Relaxed point defects in Cd2ZnMgS4 (I-4)

Each is one defect in a periodic cell, named by the atoms that it adds and removes. Nearby atoms may have rearranged, and its site needn't be the most stable one. Unless it was free, the lattice is the bulk crystal's, which may come from another functional.

Cd in place of one S atom (Cd13Mg6S23Zn6, charge -3, atomic moments summing to 0.5 μB), loosely relaxed in r2SCAN+rVV10:
48
Lattice="2.8432 -8.5296 -5.6479 2.8432 8.5296 -5.6479 8.5296 -2.8432 5.6479" pbc="T T T"
Cd 5.725 -2.58 -8.68
Cd 5.94 2.366 -8.502
Mg 8.698 -0.094 -8.309
S 4.229 -4.196 -7.423
S 7.09 -1.308 -6.955
S 4.252 1.235 -6.907
Cd 2.881 -3.048 -5.605
Zn 5.688 -0.031 -5.585
Cd 3.358 -7.89 -5.486
Cd 8.551 -2.862 -5.545
Zn 11.472 -0.026 -5.468
S 12.729 -4.057 -4.464
S 4.442 -1.524 -4.294
S 7.082 1.341 -4.297
S 4.36 4.323 -4.304
Cd 5.408 -6.409 -4.13
S 6.997 -4.163 -4.093
S 10.087 -1.373 -4.134
Cd 2.762 -0.223 -2.96
Mg 5.807 2.919 -2.978
Mg 11.406 -2.913 -2.792
Cd 8.515 -5.643 -2.721
Cd 8.424 -0.099 -2.654
Mg 11.449 2.765 -2.747
Mg 5.713 -2.78 -2.613
S 4.329 1.443 -1.884
S 9.89 -9.758 -1.375
S 7.142 4.149 -1.373
S 4.178 -4.164 -1.336
S 9.972 -4.159 -1.253
S 1.429 -1.54 -1.313
S 9.879 1.551 -1.338
S 7.273 -7.267 -1.16
S 6.998 -1.426 -1.105
Zn 2.344 2.335 -1.02
Cd 5.719 -5.639 -0.013
Zn 2.841 -2.845 -0.023
Zn 8.476 -2.811 -0.037
Cd 11.318 -0.017 0.059
Zn 8.558 2.934 0.052
Cd 4.738 0.691 0.561
S 7.109 1.574 1.277
S 7.349 -4.297 1.418
S 9.744 -1.468 1.417
S 4.131 -1.691 1.505
S 9.957 -7.27 1.572
Mg 8.324 0.07 2.688
Cd 5.826 -2.91 2.878

Zn in place of one S atom (Cd12Mg6S23Zn7, charge +2), loosely relaxed in r2SCAN+rVV10:
48
Lattice="2.8432 -8.5296 -5.6479 2.8432 8.5296 -5.6479 8.5296 -2.8432 5.6479" pbc="T T T"
Cd 5.655 -2.833 -8.529
Mg 8.564 -0.117 -8.265
Cd 5.399 3.066 -8.226
S 4.284 -4.409 -7.066
S 7.01 -1.35 -6.989
S 4.29 1.246 -7.014
Zn 5.825 -5.487 -5.843
Cd 8.516 -2.858 -5.588
Zn 5.7 0.005 -5.628
Zn 11.334 -0.002 -5.627
Cd 8.52 2.828 -5.577
Zn 5.665 5.63 -5.645
Cd 2.836 -8.355 -5.494
S 12.673 -4.262 -4.3
S 4.421 -1.415 -4.307
S 10.074 -1.381 -4.266
S 4.385 4.284 -4.265
S 6.954 -4.381 -4.245
S 6.959 1.363 -4.248
Cd 2.801 -0.069 -2.993
Cd 8.562 -5.735 -2.817
Mg 5.673 -2.861 -2.844
Mg 11.344 -2.861 -2.836
Cd 8.561 0.022 -2.82
Mg 5.686 2.833 -2.83
Cd 8.54 5.693 -2.765
S 9.898 -9.781 -1.351
S 7.131 -7.215 -1.356
S 9.901 -4.156 -1.388
S 4.247 -4.147 -1.357
S 7.182 -1.594 -1.442
S 4.193 1.427 -1.362
S 9.935 1.587 -1.394
S 7.109 4.151 -1.382
S 1.488 -1.51 -1.344
Cd 11.383 -5.678 -0.029
Zn 8.526 -2.867 -0.04
Cd 5.903 -0.023 -0.009
Cd 11.335 0.001 0
Zn 8.563 2.893 -0.049
Zn 2.572 0.396 0.297
S 9.797 -7.112 1.345
S 9.788 -1.472 1.338
S 4.093 -1.362 1.312
S 7.203 -4.166 1.373
S 7.303 1.506 1.365
Mg 8.505 -5.614 2.808
Mg 8.517 -0.029 2.799

Zn in place of one S atom (Cd12Mg6S23Zn7, charge +4), relaxed in r2SCAN+rVV10:
48
Lattice="2.8432 -8.5296 -5.6479 2.8432 8.5296 -5.6479 8.5296 -2.8432 5.6479" pbc="T T T"
Cd 5.649 -2.816 -8.488
Cd 5.364 3.097 -8.122
Mg 8.828 -0.311 -7.973
S 4.276 -4.385 -7.019
S 6.999 -1.349 -6.961
S 4.286 1.25 -6.975
Zn 5.98 -5.263 -5.918
Cd 2.868 -2.769 -5.676
Zn 5.707 0.024 -5.611
Zn 11.353 0.061 -5.563
Cd 8.485 2.844 -5.563
Cd 8.493 -2.825 -5.496
Zn 5.633 5.473 -5.533
S 4.418 -1.376 -4.277
S 10.087 -1.337 -4.256
S 6.946 -4.338 -4.163
S 12.586 -4.318 -4.219
S 6.97 1.361 -4.238
S 4.308 4.232 -4.206
Cd 2.766 0.064 -3.225
Cd 8.575 -5.666 -2.768
Mg 5.636 -2.817 -2.809
Mg 11.325 -2.802 -2.805
Cd 8.583 0.057 -2.804
Mg 5.729 2.833 -2.85
Cd 8.549 5.579 -2.764
S 7.171 -1.557 -1.456
S 9.797 -9.726 -1.429
S 9.91 -4.104 -1.356
S 9.935 1.669 -1.391
S 7.185 -7.132 -1.286
S 4.229 -4.098 -1.312
S 1.49 -1.456 -1.323
S 4.154 1.474 -1.316
S 7.055 4.172 -1.342
Zn 3.096 -0.229 -0.323
Cd 10.897 5.473 -0.287
Zn 8.49 -2.848 -0.07
Cd 11.296 0.015 -0.052
Zn 8.496 2.873 -0.027
Cd 6.045 -0.007 0.052
S 4.072 -1.372 1.348
S 9.684 -1.384 1.286
S 9.891 -7.111 1.354
S 7.214 -4.162 1.358
S 7.286 1.553 1.434
Mg 8.49 -5.683 2.696
Mg 8.525 0.025 2.832

Zn in place of one S atom (Cd12Mg6S23Zn7, charge -2), relaxed in r2SCAN+rVV10:
48
Lattice="2.8432 -8.5296 -5.6479 2.8432 8.5296 -5.6479 8.5296 -2.8432 5.6479" pbc="T T T"
Cd 5.644 -2.724 -8.539
Mg 8.344 0.33 -8.302
Cd 6.158 2.302 -8.152
S 4.398 -4.357 -7.086
S 7.047 -1.286 -6.994
S 4.169 1.238 -6.866
Zn 5.974 -5.721 -5.719
Cd 8.641 -2.753 -5.681
Cd 2.889 -2.965 -5.586
Zn 5.628 -0.056 -5.601
Cd 14.067 -2.844 -5.544
Zn 4.377 -6.979 -4.692
S 7.039 1.356 -4.353
S 12.441 -4.39 -4.3
S 7.131 -4.198 -4.303
S 4.361 4.381 -4.309
S 4.383 -1.424 -4.201
S 10.153 -1.342 -4.234
Mg 5.766 2.903 -3.009
Cd 8.541 -5.689 -2.836
Mg 5.696 -2.91 -2.812
Mg 11.348 -2.872 -2.771
Cd 2.79 -0.002 -2.776
Cd 8.495 -0.047 -2.826
S 4.407 1.554 -1.607
S 9.804 -9.811 -1.497
S 1.346 -1.577 -1.471
S 7.149 4.177 -1.487
S 9.87 1.552 -1.427
S 7.256 -7.21 -1.274
S 9.92 -4.196 -1.295
S 4.192 -4.006 -1.273
S 7.14 -1.585 -1.343
Cd 5.706 -5.621 -0.062
Zn 8.411 2.791 -0.083
Zn 8.52 -2.885 0.037
Zn 2.752 -2.693 -0.032
Cd 5.587 -0.023 -0.015
Cd 11.298 0.052 0.045
Zn 8.688 -8.509 0.064
S 7.185 1.404 1.339
S 7.225 -4.233 1.427
S 9.772 -1.457 1.399
S 3.887 -1.237 1.413
S 10.053 -7.354 1.522
Mg 8.596 -5.823 2.722
Cd 5.564 -2.713 2.663
Mg 8.531 0.026 2.867

Zn in place of one S atom (Cd12Mg6S23Zn7, charge -4), relaxed in r2SCAN+rVV10:
48
Lattice="2.8432 -8.5296 -5.6479 2.8432 8.5296 -5.6479 8.5296 -2.8432 5.6479" pbc="T T T"
Cd 5.761 -2.522 -8.797
Mg 8.469 -0.023 -8.479
S 4.133 -4.142 -7.595
S 7.093 -1.374 -6.957
S 4.291 1.218 -6.996
Zn 5.025 -5.94 -6.431
Cd 2.906 -3.1 -5.634
Cd 8.618 -2.9 -5.591
Zn 5.676 -0.078 -5.642
Zn 11.547 -0.122 -5.592
Cd 3.68 -8.176 -5.152
S 12.574 -4.185 -4.52
S 4.364 4.316 -4.381
S 4.435 -1.54 -4.312
S 7.045 1.307 -4.325
S 10.122 -1.395 -4.188
Zn 5.412 -6.286 -4.141
S 7.088 -4.215 -4.134
Cd 2.773 -0.175 -2.98
Mg 5.746 2.878 -3.012
Cd 3.251 -6.128 -2.883
Mg 11.396 -2.96 -2.831
Mg 11.469 2.702 -2.818
Cd 8.534 -5.744 -2.748
Mg 5.74 -2.858 -2.692
Cd 8.44 -0.143 -2.729
S 4.152 1.582 -1.861
S 7.143 4.095 -1.456
S 1.492 -1.628 -1.427
S 9.871 1.51 -1.399
S 10.078 -9.883 -1.345
S 4.255 -4.157 -1.286
S 9.968 -4.215 -1.292
S 7.261 -7.389 -1.241
S 7.015 -1.48 -1.199
Cd 5.769 -5.738 -0.051
Zn 8.462 -2.869 -0.103
Zn 2.91 -2.812 -0.023
Cd 11.339 -0.048 -0.017
Zn 8.442 2.805 0.019
Cd 4.477 0.738 0.569
S 6.987 1.414 1.176
S 9.742 -1.502 1.31
S 7.351 -4.34 1.383
S 9.964 -7.341 1.503
S 4.151 -1.694 1.556
Mg 8.289 -0.007 2.605
Cd 5.882 -2.9 2.891

Zn in place of one S atom (Cd12Mg6S23Zn7, charge +3, atomic moments summing to 0.4 μB), relaxed in r2SCAN+rVV10:
48
Lattice="2.8432 -8.5296 -5.6479 2.8432 8.5296 -5.6479 8.5296 -2.8432 5.6479" pbc="T T T"
Cd 5.653 -2.822 -8.516
Mg 8.684 -0.203 -8.164
Cd 5.365 3.093 -8.184
S 4.273 -4.384 -7.05
S 7.008 -1.342 -6.985
S 4.29 1.25 -6.999
Zn 5.932 -5.331 -5.913
Cd 14.072 -2.855 -5.689
Zn 5.707 0.019 -5.624
Zn 11.344 0.015 -5.598
Cd 8.515 2.815 -5.564
Zn 5.678 5.529 -5.607
Cd 8.513 -2.826 -5.549
S 12.639 -4.286 -4.275
S 4.431 -1.402 -4.306
S 10.08 -1.356 -4.254
S 6.958 -4.344 -4.208
S 6.957 1.362 -4.232
S 4.355 4.262 -4.241
Cd 2.81 -0.009 -3.1
Cd 8.57 -5.694 -2.795
Mg 5.66 -2.831 -2.822
Mg 11.341 -2.834 -2.826
Cd 8.566 0.036 -2.806
Mg 5.688 2.826 -2.827
Cd 8.55 5.635 -2.73
S 9.877 -9.765 -1.369
S 9.904 -4.123 -1.376
S 7.175 -1.57 -1.436
S 1.547 -1.523 -1.369
S 9.932 1.62 -1.387
S 7.071 4.153 -1.356
S 7.165 -7.189 -1.332
S 4.257 -4.153 -1.349
S 4.134 1.424 -1.302
Cd 11.381 -5.638 -0.028
Zn 8.511 -2.853 -0.048
Cd 5.942 -0.009 0.019
Cd 11.319 0.004 -0.022
Zn 8.53 2.882 -0.038
Zn 2.664 0.1 0.059
S 9.821 -7.094 1.347
S 4.081 -1.37 1.303
S 9.749 -1.437 1.324
S 7.194 -4.155 1.367
S 7.289 1.527 1.395
Mg 8.477 -5.635 2.763
Mg 8.519 -0.001 2.809

Zn in place of one S atom (Cd12Mg6S23Zn7, charge -1, atomic moments summing to 0.5 μB), relaxed in r2SCAN+rVV10:
48
Lattice="2.8432 -8.5296 -5.6479 2.8432 8.5296 -5.6479 8.5296 -2.8432 5.6479" pbc="T T T"
Cd 5.668 -2.688 -8.579
Mg 8.371 0.255 -8.191
Cd 6.22 2.39 -8.055
S 4.324 -4.287 -7.161
S 7.035 -1.327 -6.944
S 4.221 1.25 -6.898
Zn 5.78 -5.637 -5.916
Cd 2.823 -2.954 -5.578
Cd 8.565 -2.852 -5.611
Zn 5.621 -0.06 -5.588
Zn 4.325 -6.98 -4.609
S 12.58 -4.264 -4.375
S 6.98 -4.334 -4.311
S 7.014 1.351 -4.319
S 4.373 4.365 -4.285
S 4.374 -1.45 -4.221
S 10.103 -1.383 -4.235
Mg 5.742 2.881 -2.95
Cd 8.525 -5.695 -2.829
Mg 5.682 -2.911 -2.804
Mg 11.381 -2.864 -2.792
Cd 2.806 -0.009 -2.837
Cd 8.499 -0.04 -2.806
S 4.326 1.551 -1.552
S 9.8 -9.787 -1.521
S 1.431 -1.642 -1.512
S 7.137 4.175 -1.455
S 9.885 1.556 -1.419
S 9.917 -4.179 -1.332
S 7.126 -1.581 -1.344
S 7.264 -7.205 -1.229
S 4.245 -4.008 -1.201
Zn 8.485 2.855 -0.069
Cd 5.741 -5.63 0.038
Zn 8.523 -2.875 0.022
Zn 2.776 -2.712 0.028
Cd 5.622 0.003 -0.003
Cd 11.33 0.05 0.023
Zn 8.665 -8.554 0.093
S 7.209 1.474 1.321
S 9.786 -1.449 1.374
S 3.899 -1.2 1.429
S 10.071 -7.41 1.529
S 7.262 -4.209 1.467
Mg 8.604 -5.862 2.714
Cd 5.536 -2.734 2.683
Mg 8.509 0.033 2.802
Cd 8.496 -2.845 5.451

Zn in place of one S atom (Cd12Mg6S23Zn7, charge -3, atomic moments summing to 0.5 μB), loosely relaxed in r2SCAN+rVV10:
48
Lattice="2.8432 -8.5296 -5.6479 2.8432 8.5296 -5.6479 8.5296 -2.8432 5.6479" pbc="T T T"
Cd 5.723 -2.64 -8.715
Cd 6.106 2.308 -8.535
Mg 8.594 -0.035 -8.38
S 4.179 -4.226 -7.462
S 7.084 -1.359 -6.995
S 4.291 1.217 -6.995
Zn 5.207 -6.081 -6.528
Cd 2.849 -3.066 -5.631
Cd 8.522 -2.931 -5.577
Zn 5.673 -0.072 -5.643
Zn 11.497 -0.083 -5.512
Cd 3.446 -7.932 -5.426
S 12.714 -4.137 -4.501
S 4.363 4.287 -4.354
S 4.419 -1.535 -4.326
S 7.065 1.298 -4.336
Zn 5.451 -6.44 -4.177
S 6.927 -4.285 -4.183
S 10.081 -1.439 -4.194
Cd 2.762 -0.198 -2.983
Mg 5.803 2.883 -3.016
Cd 8.49 -5.688 -2.767
Mg 11.42 -2.955 -2.841
Mg 11.479 2.729 -2.786
Mg 5.707 -2.843 -2.69
Cd 8.443 -0.138 -2.717
S 4.266 1.495 -1.885
S 9.962 -9.819 -1.379
S 9.881 1.518 -1.393
S 7.146 4.118 -1.418
S 4.21 -4.196 -1.339
S 9.956 -4.194 -1.315
S 1.452 -1.559 -1.35
S 7.279 -7.326 -1.203
S 7.005 -1.483 -1.199
Zn 8.463 -2.85 -0.09
Cd 5.751 -5.694 -0.027
Zn 2.862 -2.863 -0.048
Cd 11.34 -0.054 -0.02
Zn 8.531 2.869 0.014
Cd 4.636 0.702 0.55
S 7.06 1.505 1.219
S 9.749 -1.493 1.333
S 7.352 -4.321 1.398
S 4.107 -1.683 1.499
S 9.989 -7.344 1.552
Mg 8.313 0.018 2.623
Cd 5.825 -2.902 2.853

One interstitial Zn atom (Cd32Mg16S64Zn17, charge +2), relaxed in r2SCAN+rVV10:
129
Lattice="0 -11.3729 -11.2959 -11.3729 0 -11.2959 11.3729 0 -11.2959" pbc="T T T"
Mg -2.826 -11.363 -31.059
S -1.372 -10.084 -29.622
Zn -0.005 -11.368 -28.246
S -4.389 -9.992 -26.871
S 1.274 -9.982 -26.88
S -1.282 -7.077 -26.88
Cd 2.822 -11.366 -25.467
Mg -5.693 -8.562 -25.434
Mg -0.005 -8.53 -25.42
S -7.158 -9.818 -23.973
S -1.464 -9.822 -23.977
S 4.165 -9.775 -24.02
S -4.175 -7.288 -24.019
S 1.455 -7.24 -23.976
S -1.459 -4.159 -23.989
Cd -0.028 -11.364 -22.589
Cd 5.7 -11.109 -22.623
Zn -8.552 -8.571 -22.599
Zn -2.824 -8.561 -22.585
Zn 2.816 -8.501 -22.586
Cd -5.713 -5.957 -22.622
Cd 0.018 -5.699 -22.588
Zn -2.688 -2.839 -22.606
S -4.236 -4.183 -21.27
S -9.834 -9.921 -21.219
S -4.138 -9.913 -21.23
S 1.567 -9.927 -21.224
S 7.275 -9.864 -21.182
S -7.287 -7.2 -21.179
S -1.576 -7.136 -21.222
S 4.13 -7.15 -21.229
S 1.559 -4.225 -21.226
S -1.544 -1.457 -21.206
Mg 2.836 -11.36 -19.753
Cd -5.681 -8.571 -19.755
Cd -0.005 -8.533 -19.783
Cd 5.672 -8.494 -19.756
Mg -2.848 -5.705 -19.753
Mg 2.842 -5.69 -19.779
Cd 0.022 -2.857 -19.77
Mg 2.837 -0.007 -19.777
Cd -5.691 -2.843 -19.48
S -7.082 -10.092 -18.322
S -1.381 -10.091 -18.331
S 4.32 -10.097 -18.334
S -10.009 -6.977 -18.327
S -4.331 -6.968 -18.333
S 1.371 -6.976 -18.332
S 7.072 -6.973 -18.322
S -7.119 -4.435 -18.273
S -1.392 -4.398 -18.339
S 4.308 -4.404 -18.336
S -4.263 -1.253 -18.271
S 1.361 -1.281 -18.33
Zn 0.003 -11.367 -16.956
Cd -8.541 -8.527 -16.963
Cd -2.843 -8.526 -16.971
Cd 2.833 -8.542 -16.971
Cd 8.534 -8.534 -16.961
Zn -0.013 -5.701 -16.957
Zn 5.684 -5.689 -16.98
Cd 2.827 -2.85 -17.001
Zn 5.677 -11.354 -16.916
Zn -5.685 -5.706 -16.917
Zn 11.371 -5.692 -16.949
Cd -2.811 -2.857 -16.908
S -4.426 -9.989 -15.586
S 1.283 -9.994 -15.573
S -6.992 -7.068 -15.575
S -1.293 -7.073 -15.574
S 4.416 -7.076 -15.588
S -10.105 -4.318 -15.561
S -4.406 -4.305 -15.577
S 1.282 -4.296 -15.581
S 6.997 -4.324 -15.61
S -6.975 -1.383 -15.577
S -1.277 -1.37 -15.564
S 4.366 -1.369 -15.612
Mg 5.68 -2.847 -14.284
Cd -2.786 -11.291 -14.219
Cd 2.774 -5.778 -14.222
Cd 8.543 -5.695 -14.167
Mg -5.689 -8.5 -14.139
Mg -0.006 -8.534 -14.121
Cd -8.531 -5.683 -14.122
Cd -2.852 -5.69 -14.134
Mg -11.364 -2.842 -14.121
Mg -5.691 -2.845 -14.119
Mg -0.021 -2.85 -14.126
Cd -2.85 -0.007 -14.123
S -1.475 -9.828 -12.66
S -4.224 -7.245 -12.678
S 1.464 -7.239 -12.66
S -7.157 -4.131 -12.679
S -1.483 -4.129 -12.684
S -9.9 -1.562 -12.682
S -4.224 -1.559 -12.68
S 1.445 -1.528 -12.7
S 4.27 -4.119 -12.647
S 7.089 -1.574 -12.646
Zn -2.83 -8.493 -11.304
Cd -5.688 -5.678 -11.312
Cd -0.033 -5.682 -11.32
Zn -8.522 -2.844 -11.3
Zn -2.859 -2.846 -11.302
Zn 2.672 -2.849 -11.319
Zn 5.679 -2.847 -11.251
Cd -11.35 -0.01 -11.318
Cd -5.693 -0.013 -11.311
S 4.222 -1.508 -9.976
S -1.548 -7.142 -9.923
S -4.133 -4.228 -9.928
S 1.533 -4.233 -9.915
S -7.248 -1.462 -9.926
S -1.567 -1.465 -9.931
Cd -0.004 -8.531 -8.481
Mg -2.848 -5.684 -8.482
Mg 2.815 -5.695 -8.469
Cd -5.691 -2.846 -8.496
Cd -0.032 -2.835 -8.476
Mg -2.852 -0.002 -8.483
S -1.371 -4.411 -7.036
S -4.317 -1.289 -7.04
S 1.382 -1.295 -7.042
Cd -2.836 -2.843 -5.705
Zn -5.693 -0.003 -5.684
Cd 2.803 -2.833 -5.61
S -1.292 -1.398 -4.284
Cd 2.843 -0.002 -2.836

One Mg vacancy (Cd32Mg15S64Zn16, charge -2), relaxed in r2SCAN+rVV10:
127
Lattice="0 -11.3729 -11.2959 -11.3729 0 -11.2959 11.3729 0 -11.2959" pbc="T T T"
Mg -2.83 -11.364 -31.051
Cd 0.002 -8.529 -31.025
S -1.371 -10.099 -29.614
Zn -5.662 -11.354 -28.23
Zn 5.665 -11.371 -28.238
Zn 0.07 -11.323 -28.189
Cd -2.726 -8.474 -28.155
Zn -0.062 -5.734 -28.192
Cd 2.729 -8.581 -28.149
S -4.374 -9.986 -26.874
S 1.161 -9.916 -26.786
S -1.152 -7.146 -26.792
Cd 2.747 -11.282 -25.487
Cd -2.732 -5.782 -25.485
Cd -2.752 -11.269 -25.359
Mg -5.65 -8.531 -25.42
Mg 5.655 -8.524 -25.421
Cd 2.756 -5.785 -25.362
Mg -0.001 -2.874 -25.409
S -7.144 -9.815 -23.973
S 4.213 -9.819 -23.972
S -1.395 -9.69 -24.042
S 1.403 -7.368 -24.046
S -4.204 -7.24 -23.972
S -1.459 -4.155 -23.961
Cd -0.052 -11.259 -22.693
Cd 0.061 -5.801 -22.695
Cd 5.674 -11.358 -22.621
Zn -2.792 -8.59 -22.638
Zn -8.522 -8.531 -22.589
Zn 2.8 -8.466 -22.642
Cd -5.663 -5.7 -22.62
Zn -2.819 -2.865 -22.601
Zn 2.848 -2.863 -22.594
Cd 0.006 -0.006 -22.588
S -9.816 -9.908 -21.213
S -4.141 -9.91 -21.205
S 1.571 -9.908 -21.222
S 7.248 -9.916 -21.22
S -7.24 -7.141 -21.219
S -1.563 -7.148 -21.22
S 4.146 -7.145 -21.209
S -4.126 -4.224 -21.216
S 1.547 -4.245 -21.237
S -1.556 -1.467 -21.213
Mg 2.837 -11.362 -19.778
Cd -5.7 -8.541 -19.762
Cd 0.005 -8.529 -19.817
Cd 5.703 -8.517 -19.767
Mg -8.536 -5.693 -19.757
Mg -2.83 -5.694 -19.778
Mg 2.848 -5.68 -19.777
Mg 8.525 -5.684 -19.758
Cd 0.019 -2.858 -19.783
Mg 2.851 0.001 -19.754
S -7.084 -10.069 -18.299
S -1.372 -10.082 -18.324
S 4.318 -10.089 -18.324
S -9.995 -6.959 -18.319
S -4.313 -6.966 -18.324
S 1.378 -6.974 -18.323
S 7.087 -6.989 -18.302
S -7.06 -4.397 -18.323
S -1.377 -4.398 -18.318
S 4.317 -4.398 -18.314
S -4.308 -1.286 -18.321
S 1.381 -1.299 -18.327
Cd -2.849 -8.53 -16.961
Cd 2.856 -8.525 -16.959
Zn -5.704 -5.7 -16.934
Zn 0.008 -5.679 -16.945
Zn 5.715 -5.685 -16.941
Cd -8.542 -2.86 -16.931
Cd 8.521 -2.864 -16.942
Cd -2.824 -2.821 -16.929
Cd 2.859 -2.822 -16.942
S -4.4 -9.988 -15.568
S 1.292 -9.989 -15.569
S -6.993 -7.068 -15.579
S -1.287 -7.067 -15.57
S 4.405 -7.067 -15.568
S -10.083 -4.313 -15.567
S -4.401 -4.304 -15.576
S 1.29 -4.297 -15.563
S -6.967 -1.378 -15.578
S -1.286 -1.367 -15.564
S 6.99 -4.322 -15.542
S 4.395 -1.368 -15.543
Mg 0.002 -8.528 -14.118
Cd -2.847 -5.677 -14.124
Cd 2.854 -5.678 -14.127
Mg -5.685 -2.84 -14.117
Mg 0.006 -2.806 -14.111
Mg 5.692 -2.846 -14.121
Cd -8.519 -0.005 -14.123
Cd 8.524 -0.006 -14.128
S -1.464 -9.819 -12.672
S -4.223 -7.241 -12.678
S 1.469 -7.238 -12.672
S -7.166 -4.136 -12.7
S -1.464 -4.126 -12.673
S 4.221 -4.125 -12.664
S -9.904 -1.556 -12.674
S 7.161 -1.562 -12.665
S -4.204 -1.544 -12.698
S 1.468 -1.53 -12.665
Zn -2.844 -8.524 -11.293
Cd -5.707 -5.675 -11.314
Cd 0.001 -5.675 -11.292
Zn -2.842 -2.817 -11.298
Zn 2.831 -2.818 -11.307
Cd -5.661 -0.007 -11.309
S -1.551 -7.148 -9.917
S -4.13 -4.221 -9.93
S 1.564 -4.216 -9.918
S -7.239 -1.461 -9.926
S 4.135 -1.46 -9.92
S -1.541 -1.439 -9.94
Cd -5.684 -2.842 -8.479
Cd -0.012 -2.828 -8.487
Cd 5.691 -2.842 -8.479
Mg -2.843 -0.004 -8.479
S -1.377 -4.387 -7.035
S -4.311 -1.288 -7.018
S 1.383 -1.285 -7.024
Zn -0.001 -0.002 -5.65
S -1.285 -1.386 -4.269

One Cd vacancy (Cd31Mg16S64Zn16, charge -2), relaxed in r2SCAN+rVV10:
127
Lattice="0 -11.3729 -11.2959 -11.3729 0 -11.2959 11.3729 0 -11.2959" pbc="T T T"
S -1.369 -10.083 -29.643
Zn 0.001 -11.37 -28.276
S -4.396 -9.982 -26.873
S 1.287 -9.989 -26.874
S -1.293 -7.069 -26.871
Cd 2.851 -11.365 -25.433
Mg 0.002 -8.525 -25.422
Cd -2.832 -5.675 -25.411
S -7.157 -9.804 -23.981
S -1.469 -9.817 -23.971
S 4.223 -9.819 -23.967
S -4.221 -7.244 -23.971
S 1.462 -7.238 -23.97
S -1.481 -4.13 -23.96
Cd -5.727 -11.364 -22.607
Cd 0.001 -11.37 -22.598
Zn -2.848 -8.525 -22.586
Zn 2.847 -8.523 -22.596
Cd -5.685 -5.683 -22.584
Cd 0.006 -5.647 -22.592
Zn -8.571 -8.585 -22.531
Zn -2.8 -2.781 -22.529
S -9.867 -9.997 -21.338
S -1.504 -1.373 -21.33
S -4.135 -9.913 -21.217
S 1.554 -9.907 -21.213
S 7.245 -9.896 -21.224
S -7.238 -7.137 -21.21
S -1.554 -7.145 -21.214
S 4.127 -7.144 -21.213
S -4.135 -4.23 -21.209
S 1.564 -4.221 -21.208
Mg -8.59 -11.33 -19.853
Cd -11.305 -8.625 -19.902
Cd -0.068 -2.749 -19.895
Mg -2.848 -11.368 -19.759
Mg 2.846 -11.372 -19.757
Cd -5.703 -8.531 -19.768
Cd -0.005 -8.522 -19.76
Cd 5.697 -8.538 -19.786
Mg -8.534 -5.693 -19.756
Mg -2.841 -5.676 -19.754
Mg 2.833 -5.676 -19.77
Cd -5.67 -2.839 -19.765
Mg -2.784 -0.041 -19.847
S -7.07 -10.108 -18.335
S -1.378 -10.084 -18.311
S 4.307 -10.075 -18.315
S -10.025 -6.987 -18.345
S -4.304 -6.984 -18.309
S 1.382 -6.975 -18.311
S 7.06 -6.967 -18.322
S -7.07 -4.385 -18.309
S -1.35 -4.384 -18.341
S 4.314 -4.4 -18.322
S -4.304 -1.263 -18.329
S 1.371 -1.286 -18.347
Cd -8.538 -8.53 -16.994
Cd 8.548 -8.542 -16.984
Cd -2.836 -2.841 -16.989
Cd 2.828 -2.825 -16.984
Zn -5.68 -11.361 -16.941
Zn 0 -11.37 -16.907
Cd -2.84 -8.535 -16.908
Cd 2.828 -8.544 -16.917
Zn -11.362 -5.69 -16.947
Zn -5.686 -5.685 -16.943
Zn -0.008 -5.679 -16.945
Zn 5.688 -5.682 -16.944
Cd -8.531 -2.832 -16.908
Zn -5.693 -0.005 -16.938
S -6.985 -7.075 -15.58
S -1.263 -7.073 -15.554
S 4.404 -7.06 -15.569
S -10.109 -4.296 -15.556
S -4.39 -4.297 -15.577
S 1.294 -4.298 -15.574
S 6.97 -4.305 -15.568
S -1.286 -1.379 -15.579
S 4.397 -1.385 -15.578
S -4.383 -10.018 -15.546
S 1.286 -9.993 -15.543
S -6.991 -1.349 -15.544
Mg -5.677 -8.533 -14.129
Mg 5.679 -8.536 -14.116
Cd -8.532 -5.67 -14.133
Cd -2.842 -5.701 -14.13
Cd 2.836 -5.69 -14.115
Mg -5.699 -2.836 -14.128
Mg -0.001 -2.842 -14.127
Mg 5.697 -2.829 -14.115
Cd -2.849 -0.004 -14.138
Cd -2.743 -11.302 -14.001
Mg -0.04 -8.586 -14.032
Mg -11.333 -2.782 -14.035
Cd -8.632 -0.065 -13.999
S -4.225 -7.239 -12.678
S 1.483 -7.235 -12.666
S -7.148 -4.134 -12.678
S -1.462 -4.13 -12.675
S 4.223 -4.122 -12.675
S 1.47 -1.551 -12.675
S 7.159 -1.562 -12.683
S -4.222 -1.55 -12.674
S -1.369 -9.875 -12.554
S -10.003 -1.497 -12.555
Zn -2.777 -8.573 -11.358
Zn -8.593 -2.797 -11.361
Cd -5.685 -5.686 -11.318
Cd -0.004 -5.718 -11.297
Zn -2.845 -2.844 -11.301
Zn 2.851 -2.841 -11.29
Cd 5.729 -0.004 -11.307
S -1.563 -7.146 -9.913
S -4.126 -4.224 -9.92
S 1.554 -4.221 -9.919
S -7.242 -1.473 -9.932
S -1.555 -1.46 -9.917
S 4.135 -1.454 -9.918
Mg -2.833 -5.692 -8.475
Cd -5.697 -2.831 -8.493
Cd 0.005 -2.845 -8.464
S -1.382 -4.394 -7.016
S -4.308 -1.293 -7.021
S 1.377 -1.283 -7.014
Cd -2.827 -2.823 -5.623
S -1.287 -1.373 -4.248
